Relaxed structures from a DFT study of Ge on Si's site at the coherent twin boundary on (111) in SiC (F-43m)

They can include metastable forms and reference structures, such as a clean host or a free molecule. Learned potentials proposed many of the starting structures, and made any amorphous part.

A guest at one site (C168GeSi167), relaxed in r2SCAN:
336
Lattice="9.2414 -5.3355 0 0 10.671 0 0 0 35.2273" pbc="T T T"
C 4.618 -2.666 1.874
C 7.7 -2.668 1.876
C 0 0 1.876
C 3.08 0.001 1.876
C 6.16 0 1.877
C 1.54 2.668 1.876
C 4.623 2.669 1.874
C 7.701 2.668 1.876
C 0 5.333 1.874
C 3.08 5.336 1.877
C 6.161 5.336 1.876
C 1.539 8.003 1.876
Si 6.157 -3.555 2.5
Si 1.54 -0.889 2.504
Si 4.619 -0.888 2.504
Si 7.701 -0.89 2.504
Si 0 1.779 2.504
Si 3.083 1.781 2.5
Si 6.162 1.779 2.504
Si 1.54 4.445 2.504
Si 4.621 4.447 2.504
Si 7.701 4.447 2.504
Si 0 7.111 2.5
Si 3.079 7.115 2.504
C 6.154 -3.553 4.384
C 1.539 -0.889 4.392
C 4.619 -0.888 4.392
C 7.7 -0.891 4.392
C 0 1.778 4.392
C 3.087 1.783 4.384
C 6.163 1.779 4.392
C 1.541 4.444 4.392
C 4.622 4.448 4.392
C 7.702 4.447 4.392
C 0 7.106 4.384
C 3.078 7.115 4.392
Si 7.691 -4.441 5.009
Si 3.079 -1.778 5.021
Si 6.158 -1.777 5.019
Si 1.549 0.895 5.009
Si 4.623 0.891 5.019
Si 7.701 0.886 5.019
Si 0 3.556 5.021
Si 3.083 3.559 5.019
Si 6.162 3.558 5.021
Si 1.54 6.222 5.019
Si 4.618 6.227 5.019
Si 0 8.882 5.009
C 7.645 -4.414 6.885
C 3.077 -1.777 6.909
C 6.153 -1.772 6.907
C 1.596 0.922 6.885
C 4.63 0.893 6.907
C 7.699 0.879 6.907
C 0 3.554 6.909
C 3.088 3.564 6.907
C 6.164 3.559 6.909
C 1.542 6.215 6.907
C 4.611 6.229 6.907
C 0 8.828 6.885
Si 4.617 -2.666 7.541
Si 7.69 -2.657 7.539
Ge 0 0 7.542
Si 3.095 0.004 7.539
Si 6.161 0 7.54
Si 1.551 2.678 7.539
Si 4.624 2.67 7.541
Si 7.697 2.653 7.539
Si 0 5.332 7.541
Si 3.08 5.336 7.54
Si 6.146 5.34 7.54
Si 1.544 7.989 7.539
C 4.62 -2.667 9.434
C 7.701 -2.668 9.434
C 3.08 0.001 9.434
C 6.161 0 9.435
C 1.541 2.667 9.434
C 4.622 2.668 9.434
C 7.702 2.667 9.434
C 0 5.335 9.434
C 3.081 5.336 9.435
C 6.161 5.337 9.434
C 1.539 8.003 9.434
C 0 0 9.504
Si 7.695 -4.443 10.076
Si 3.08 -1.778 10.061
Si 6.16 -1.778 10.062
Si 1.547 0.893 10.076
Si 4.622 0.89 10.062
Si 7.702 0.888 10.062
Si 0 3.556 10.06
Si 3.082 3.557 10.062
Si 6.162 3.558 10.061
Si 1.54 6.224 10.062
Si 4.62 6.226 10.062
Si 0 8.886 10.076
C 3.08 -1.778 11.948
C 6.16 -1.778 11.949
C 4.622 0.89 11.949
C 7.702 0.889 11.949
C 0 3.557 11.948
C 3.082 3.557 11.949
C 6.162 3.558 11.949
C 1.54 6.224 11.949
C 4.621 6.226 11.949
C 7.697 -4.443 11.959
C 1.545 0.892 11.959
C 0 8.888 11.959
Si 6.158 -3.555 12.582
Si 1.541 -0.889 12.581
Si 4.621 -0.888 12.577
Si 7.701 -0.89 12.577
Si 0 1.78 12.581
Si 3.084 1.78 12.582
Si 6.162 1.779 12.577
Si 1.541 4.446 12.577
Si 4.622 4.447 12.577
Si 7.701 4.446 12.581
Si 0 7.111 12.582
Si 3.08 7.114 12.577
C 6.16 -3.556 14.468
C 1.541 -0.889 14.467
C 4.621 -0.889 14.465
C 7.702 -0.889 14.465
C 0.001 1.779 14.467
C 3.083 1.78 14.468
C 6.162 1.779 14.465
C 1.541 4.446 14.465
C 4.622 4.447 14.465
C 7.701 4.446 14.467
C 0.001 7.112 14.468
C 3.081 7.115 14.465
Si 4.62 -2.667 15.094
Si 7.701 -2.667 15.094
Si 0.001 0 15.094
Si 3.081 0.001 15.094
Si 6.161 0 15.092
Si 1.541 2.668 15.094
Si 4.622 2.669 15.094
Si 7.702 2.668 15.094
Si 0.001 5.335 15.094
Si 3.081 5.336 15.092
Si 6.161 5.336 15.094
Si 1.541 8.003 15.094
C 4.621 -2.667 16.981
C 7.701 -2.667 16.981
C 0.001 0.001 16.981
C 3.081 0.001 16.981
C 6.161 0.001 16.98
C 1.541 2.669 16.981
C 4.622 2.669 16.981
C 7.702 2.668 16.981
C 0.001 5.335 16.981
C 3.081 5.336 16.98
C 6.161 5.336 16.981
C 1.541 8.004 16.981
Si 7.702 -4.446 17.608
Si 3.081 -1.778 17.609
Si 6.161 -1.778 17.608
Si 1.541 0.89 17.608
Si 4.621 0.89 17.608
Si 7.702 0.89 17.608
Si 0.001 3.557 17.609
Si 3.081 3.558 17.608
Si 6.162 3.558 17.609
Si 1.541 6.225 17.608
Si 4.621 6.226 17.608
Si 0.001 8.893 17.608
C 7.702 -4.445 19.495
C 3.081 -1.778 19.495
C 6.161 -1.778 19.495
C 1.541 0.89 19.495
C 4.621 0.89 19.495
C 7.702 0.89 19.495
C 0 3.558 19.495
C 3.081 3.558 19.495
C 6.161 3.558 19.495
C 1.541 6.225 19.495
C 4.621 6.226 19.495
C 0 8.893 19.495
Si 6.161 -3.556 20.123
Si 1.541 -0.888 20.123
Si 4.621 -0.888 20.123
Si 7.702 -0.889 20.123
Si 0 1.779 20.123
Si 3.081 1.779 20.123
Si 6.161 1.779 20.123
Si 1.541 4.447 20.123
Si 4.621 4.447 20.123
Si 7.702 4.447 20.123
Si 0 7.115 20.123
Si 3.081 7.115 20.123
C 6.161 -3.556 22.01
C 1.54 -0.888 22.01
C 4.621 -0.888 22.01
C 7.701 -0.888 22.01
C 0 1.779 22.01
C 3.081 1.779 22.01
C 6.161 1.779 22.01
C 1.54 4.447 22.01
C 4.621 4.447 22.01
C 7.701 4.447 22.01
C 0 7.115 22.01
C 3.081 7.115 22.01
Si 4.621 -2.667 22.637
Si 7.701 -2.667 22.637
Si 0 0.001 22.637
Si 3.081 0.001 22.637
Si 6.161 0.001 22.637
Si 1.54 2.669 22.637
Si 4.621 2.669 22.637
Si 7.701 2.669 22.637
Si 0 5.336 22.637
Si 3.081 5.336 22.637
Si 6.161 5.336 22.637
Si 1.54 8.004 22.637
C 4.621 -2.667 24.523
C 7.701 -2.667 24.523
C 0 0.001 24.523
C 3.08 0.001 24.523
C 6.161 0.001 24.523
C 1.54 2.669 24.523
C 4.621 2.669 24.523
C 7.701 2.669 24.523
C 0 5.336 24.523
C 3.08 5.336 24.523
C 6.161 5.336 24.523
C 1.54 8.004 24.523
Si 7.701 -4.445 25.155
Si 3.08 -1.778 25.155
Si 6.161 -1.778 25.155
Si 1.54 0.89 25.155
Si 4.621 0.89 25.155
Si 7.701 0.89 25.155
Si 0 3.558 25.155
Si 3.08 3.558 25.155
Si 6.161 3.558 25.155
Si 1.54 6.226 25.155
Si 4.621 6.226 25.155
Si 0 8.893 25.155
C 7.701 -4.445 27.047
C 3.08 -1.778 27.047
C 6.161 -1.778 27.047
C 1.54 0.89 27.047
C 4.62 0.89 27.047
C 7.701 0.89 27.047
C 0 3.558 27.047
C 3.08 3.558 27.047
C 6.161 3.558 27.047
C 1.54 6.226 27.047
C 4.62 6.226 27.047
C 0 8.893 27.047
Si 4.62 -2.667 27.673
Si 7.701 -2.667 27.673
Si 0 0.001 27.673
Si 3.08 0.001 27.673
Si 6.161 0.001 27.673
Si 1.54 2.669 27.673
Si 4.62 2.669 27.673
Si 7.701 2.669 27.673
Si 0 5.336 27.673
Si 3.08 5.336 27.673
Si 6.161 5.336 27.673
Si 1.54 8.004 27.673
C 4.62 -2.667 29.559
C 7.701 -2.667 29.559
C 0 0.001 29.559
C 3.08 0.001 29.559
C 6.16 0.001 29.559
C 1.54 2.668 29.559
C 4.62 2.668 29.559
C 7.701 2.668 29.559
C 0 5.336 29.559
C 3.08 5.336 29.559
C 6.16 5.336 29.559
C 1.54 8.004 29.559
Si 6.16 -3.556 30.187
Si 1.54 -0.889 30.187
Si 4.62 -0.889 30.187
Si 7.701 -0.889 30.187
Si 0 1.779 30.187
Si 3.08 1.779 30.187
Si 6.16 1.779 30.187
Si 1.54 4.447 30.187
Si 4.62 4.447 30.187
Si 7.701 4.447 30.187
Si 0 7.115 30.187
Si 3.08 7.115 30.187
C 6.16 -3.556 32.074
C 1.54 -0.889 32.074
C 4.62 -0.889 32.074
C 7.701 -0.889 32.074
C -0.001 1.779 32.074
C 3.08 1.779 32.074
C 6.16 1.779 32.074
C 1.54 4.447 32.074
C 4.62 4.447 32.074
C 7.701 4.447 32.074
C -0.001 7.115 32.074
C 3.08 7.115 32.074
Si 7.701 -4.446 32.701
Si 3.08 -1.778 32.701
Si 6.16 -1.778 32.702
Si 1.54 0.89 32.701
Si 4.62 0.89 32.702
Si 7.701 0.89 32.702
Si -0.001 3.557 32.701
Si 3.08 3.558 32.702
Si 6.161 3.558 32.701
Si 1.54 6.225 32.702
Si 4.62 6.225 32.702
Si -0.001 8.893 32.701
C 7.701 -4.446 34.588
C 3.079 -1.778 34.588
C 6.16 -1.778 34.589
C 1.54 0.89 34.588
C 4.62 0.89 34.589
C 7.701 0.889 34.589
C -0.001 3.557 34.588
C 3.08 3.557 34.589
C 6.161 3.558 34.588
C 1.54 6.225 34.589
C 4.62 6.225 34.589
C -0.001 8.893 34.588
Si 4.619 -2.667 35.215
Si 7.701 -2.667 35.216
Si -0.001 0 35.216
Si 3.08 0 35.216
Si 6.16 0 35.217
Si 1.54 2.668 35.216
Si 4.621 2.669 35.215
Si 7.701 2.668 35.216
Si -0.001 5.335 35.215
Si 3.08 5.336 35.217
Si 6.161 5.336 35.216
Si 1.54 8.004 35.216

A guest at one site (C168GeSi167), relaxed in r2SCAN:
336
Lattice="9.2414 -5.3355 0 0 10.671 0 0 0 35.2273" pbc="T T T"
C 4.62 -2.668 1.875
C 7.701 -2.668 1.876
C -0.001 0 1.877
C 3.08 0 1.877
C 6.16 0 1.875
C 1.539 2.668 1.877
C 4.62 2.668 1.876
C 7.701 2.668 1.875
C -0.001 5.335 1.876
C 3.08 5.335 1.875
C 6.16 5.336 1.875
C 1.539 8.004 1.876
Si 6.16 -3.557 2.503
Si 1.539 -0.889 2.505
Si 4.62 -0.889 2.503
Si 7.7 -0.889 2.503
Si 0 1.778 2.505
Si 3.079 1.778 2.505
Si 6.161 1.779 2.503
Si 1.539 4.446 2.503
Si 4.62 4.447 2.503
Si 7.7 4.446 2.503
Si -0.001 7.114 2.503
Si 3.08 7.114 2.503
C 6.159 -3.556 4.389
C 1.54 -0.889 4.393
C 4.62 -0.889 4.39
C 7.7 -0.889 4.389
C 0 1.778 4.392
C 3.08 1.778 4.393
C 6.161 1.779 4.389
C 1.54 4.446 4.39
C 4.621 4.447 4.389
C 7.701 4.446 4.39
C 0 7.113 4.389
C 3.08 7.113 4.389
Si 7.699 -4.446 5.016
Si 6.16 -1.778 5.018
Si 9.239 -1.777 5.016
Si 1.54 0.889 5.023
Si 4.622 0.89 5.016
Si 7.701 0.889 5.017
Si 3.082 3.558 5.016
Si 6.161 3.557 5.018
Si 1.54 6.224 5.018
Si 4.62 6.225 5.017
Si -0.001 8.89 5.016
Si 3.08 8.89 5.016
C 6.161 -1.779 6.906
C 9.238 -1.776 6.901
C 1.54 0.889 6.916
C 4.625 0.89 6.901
C 7.701 0.889 6.904
C 3.083 3.56 6.901
C 6.161 3.557 6.906
C 9.24 3.553 6.901
C 1.54 6.225 6.906
C 4.621 6.225 6.904
C 7.697 6.226 6.901
C 3.082 8.888 6.901
Si 7.702 -2.668 7.537
Si 3.09 -0.006 7.53
Si 6.163 0 7.538
Si 1.54 2.679 7.53
Si 4.62 2.667 7.537
Si 7.7 2.666 7.538
Si -0.001 5.337 7.538
Si 3.081 5.337 7.538
Si 6.159 5.335 7.538
Si 9.232 5.33 7.53
Si 1.54 8.004 7.537
Si 4.622 8.001 7.538
C 7.704 -2.669 9.431
C 3.135 -0.032 9.412
C 6.17 -0.002 9.432
C 9.239 0.009 9.432
C 1.54 2.73 9.412
C 4.619 2.666 9.432
C 7.695 2.661 9.432
C 3.083 5.344 9.432
C 6.152 5.333 9.432
C 9.187 5.304 9.412
C 1.54 8.006 9.432
C 4.628 7.997 9.432
Si 6.163 -1.78 10.058
Si 9.237 -1.765 10.058
Ge 1.541 0.889 10.067
Si 4.635 0.887 10.058
Si 7.701 0.889 10.059
Si 9.232 3.546 10.058
Si 3.086 3.57 10.058
Si 6.159 3.556 10.058
Si 1.54 6.227 10.058
Si 4.621 6.225 10.059
Si 7.687 6.222 10.058
Si 3.09 8.881 10.058
C 7.702 -4.446 11.947
C 3.081 -1.779 11.947
C 6.161 -1.779 11.947
C 4.621 0.89 11.948
C 7.702 0.889 11.948
C 0 3.557 11.947
C 3.081 3.557 11.947
C 6.161 3.557 11.947
C 1.541 6.225 11.947
C 4.621 6.225 11.948
C 0.001 8.892 11.948
C 1.541 0.889 12.021
Si 6.161 -3.557 12.577
Si 9.235 -3.553 12.592
Si 4.621 -0.889 12.576
Si 7.701 -0.889 12.577
Si 3.087 1.782 12.592
Si 6.162 1.779 12.577
Si 1.541 4.446 12.576
Si 4.622 4.446 12.577
Si 7.702 4.446 12.576
Si 0.001 7.113 12.577
Si 3.081 7.113 12.577
Si 1.541 9.774 12.592
C 6.161 -3.556 14.465
C 9.237 -3.554 14.475
C 4.621 -0.889 14.464
C 7.701 -0.889 14.465
C 3.086 1.781 14.475
C 6.162 1.779 14.465
C 1.541 4.446 14.464
C 4.622 4.447 14.465
C 7.702 4.447 14.464
C 0.001 7.114 14.465
C 3.081 7.114 14.465
C 1.541 9.777 14.475
Si 4.621 -2.667 15.092
Si 7.699 -2.666 15.098
Si 0 0 15.096
Si 3.082 0 15.096
Si 6.161 0.001 15.092
Si 1.541 2.669 15.096
Si 4.624 2.67 15.098
Si 7.702 2.668 15.092
Si 0 5.335 15.092
Si 3.081 5.335 15.092
Si 6.162 5.336 15.092
Si 1.541 8 15.098
C 4.621 -2.667 16.98
C 7.7 -2.666 16.984
C 0 0 16.983
C 3.081 0 16.983
C 6.161 0.001 16.98
C 1.541 2.669 16.983
C 4.623 2.669 16.984
C 7.702 2.668 16.98
C 0.001 5.336 16.98
C 3.081 5.336 16.98
C 6.162 5.336 16.98
C 1.541 8.002 16.984
Si 7.701 -4.445 17.609
Si 3.081 -1.779 17.609
Si 6.16 -1.777 17.609
Si 1.541 0.89 17.609
Si 4.622 0.89 17.609
Si 7.702 0.89 17.608
Si 0 3.558 17.609
Si 3.082 3.558 17.609
Si 6.163 3.558 17.609
Si 1.541 6.224 17.609
Si 4.621 6.225 17.608
Si 0.001 8.892 17.609
C 7.701 -4.445 19.496
C 3.081 -1.778 19.496
C 6.161 -1.777 19.496
C 1.541 0.89 19.496
C 4.621 0.89 19.496
C 7.702 0.89 19.495
C 0 3.558 19.496
C 3.081 3.558 19.496
C 6.162 3.558 19.496
C 1.541 6.225 19.496
C 4.621 6.226 19.495
C 0 8.893 19.496
Si 6.161 -3.556 20.123
Si 1.541 -0.889 20.124
Si 4.621 -0.888 20.124
Si 7.701 -0.888 20.123
Si 0 1.779 20.124
Si 3.081 1.779 20.124
Si 6.162 1.779 20.123
Si 1.541 4.447 20.124
Si 4.621 4.447 20.123
Si 7.702 4.447 20.124
Si 0 7.114 20.123
Si 3.081 7.114 20.123
C 6.161 -3.556 22.01
C 1.54 -0.888 22.01
C 4.621 -0.888 22.011
C 7.701 -0.888 22.01
C 0 1.779 22.01
C 3.081 1.779 22.01
C 6.161 1.779 22.01
C 1.54 4.447 22.011
C 4.621 4.447 22.01
C 7.701 4.447 22.011
C 0 7.115 22.01
C 3.081 7.115 22.01
Si 4.621 -2.667 22.638
Si 7.701 -2.667 22.637
Si 0 0.001 22.638
Si 3.08 0.001 22.638
Si 6.161 0.001 22.638
Si 1.54 2.669 22.638
Si 4.621 2.669 22.637
Si 7.701 2.669 22.638
Si 0 5.336 22.638
Si 3.081 5.336 22.638
Si 6.161 5.336 22.638
Si 1.54 8.004 22.637
C 4.62 -2.667 24.524
C 7.701 -2.667 24.524
C 0 0.001 24.524
C 3.08 0.001 24.524
C 6.161 0.001 24.524
C 1.54 2.669 24.524
C 4.62 2.669 24.524
C 7.701 2.669 24.524
C 0 5.336 24.524
C 3.08 5.336 24.524
C 6.161 5.336 24.524
C 1.54 8.004 24.524
Si 7.701 -4.445 25.156
Si 3.08 -1.778 25.156
Si 6.161 -1.778 25.156
Si 1.54 0.89 25.156
Si 4.62 0.89 25.156
Si 7.701 0.89 25.156
Si 0 3.558 25.156
Si 3.08 3.558 25.156
Si 6.161 3.558 25.156
Si 1.54 6.226 25.156
Si 4.62 6.226 25.156
Si 0 8.893 25.156
C 7.7 -4.445 27.048
C 3.08 -1.778 27.048
C 6.16 -1.778 27.048
C 1.54 0.89 27.048
C 4.62 0.89 27.048
C 7.701 0.89 27.048
C -0.001 3.558 27.048
C 3.08 3.558 27.048
C 6.16 3.558 27.048
C 1.54 6.226 27.048
C 4.62 6.226 27.048
C -0.001 8.893 27.048
Si 4.62 -2.667 27.674
Si 7.7 -2.667 27.674
Si -0.001 0.001 27.674
Si 3.08 0.001 27.674
Si 6.16 0.001 27.674
Si 1.54 2.669 27.674
Si 4.62 2.669 27.674
Si 7.7 2.669 27.674
Si -0.001 5.336 27.674
Si 3.08 5.336 27.674
Si 6.16 5.336 27.674
Si 1.54 8.004 27.674
C 4.62 -2.667 29.56
C 7.7 -2.667 29.56
C -0.001 0.001 29.56
C 3.08 0.001 29.56
C 6.16 0.001 29.56
C 1.539 2.668 29.56
C 4.62 2.668 29.56
C 7.7 2.668 29.56
C -0.001 5.336 29.56
C 3.08 5.336 29.56
C 6.16 5.336 29.56
C 1.539 8.004 29.56
Si 6.16 -3.556 30.188
Si 1.539 -0.889 30.188
Si 4.62 -0.889 30.188
Si 7.7 -0.889 30.188
Si -0.001 1.779 30.188
Si 3.08 1.779 30.188
Si 6.16 1.779 30.188
Si 1.539 4.447 30.188
Si 4.62 4.447 30.188
Si 7.7 4.447 30.188
Si -0.001 7.115 30.188
Si 3.08 7.115 30.188
C 6.16 -3.557 32.075
C 1.539 -0.889 32.075
C 4.62 -0.889 32.075
C 7.7 -0.889 32.075
C -0.001 1.779 32.075
C 3.079 1.779 32.075
C 6.16 1.779 32.075
C 9.24 1.779 32.075
C 1.539 4.447 32.075
C 4.62 4.447 32.075
C 7.7 4.447 32.075
C 3.079 7.115 32.075
Si 7.7 -4.446 32.702
Si 3.079 -1.778 32.702
Si 6.16 -1.778 32.702
Si 1.539 0.89 32.702
Si 4.62 0.89 32.702
Si 7.7 0.89 32.702
Si -0.001 3.557 32.702
Si 3.079 3.557 32.702
Si 6.16 3.557 32.702
Si 1.539 6.225 32.702
Si 4.62 6.225 32.702
Si -0.001 8.893 32.702
C 7.7 -4.446 34.589
C 3.079 -1.778 34.589
C 6.16 -1.778 34.589
C 1.539 0.89 34.589
C 4.62 0.89 34.589
C 7.7 0.89 34.589
C -0.001 3.557 34.589
C 3.079 3.557 34.589
C 6.16 3.557 34.589
C 1.539 6.225 34.589
C 4.62 6.225 34.589
C -0.001 8.893 34.589
Si 4.62 -2.667 35.216
Si 7.7 -2.668 35.217
Si -0.001 0 35.217
Si 3.079 0 35.217
Si 6.16 0 35.216
Si 1.539 2.668 35.217
Si 4.62 2.668 35.217
Si 7.7 2.668 35.216
Si -0.001 5.336 35.216
Si 3.08 5.336 35.216
Si 6.16 5.336 35.216
Si 1.539 8.004 35.217
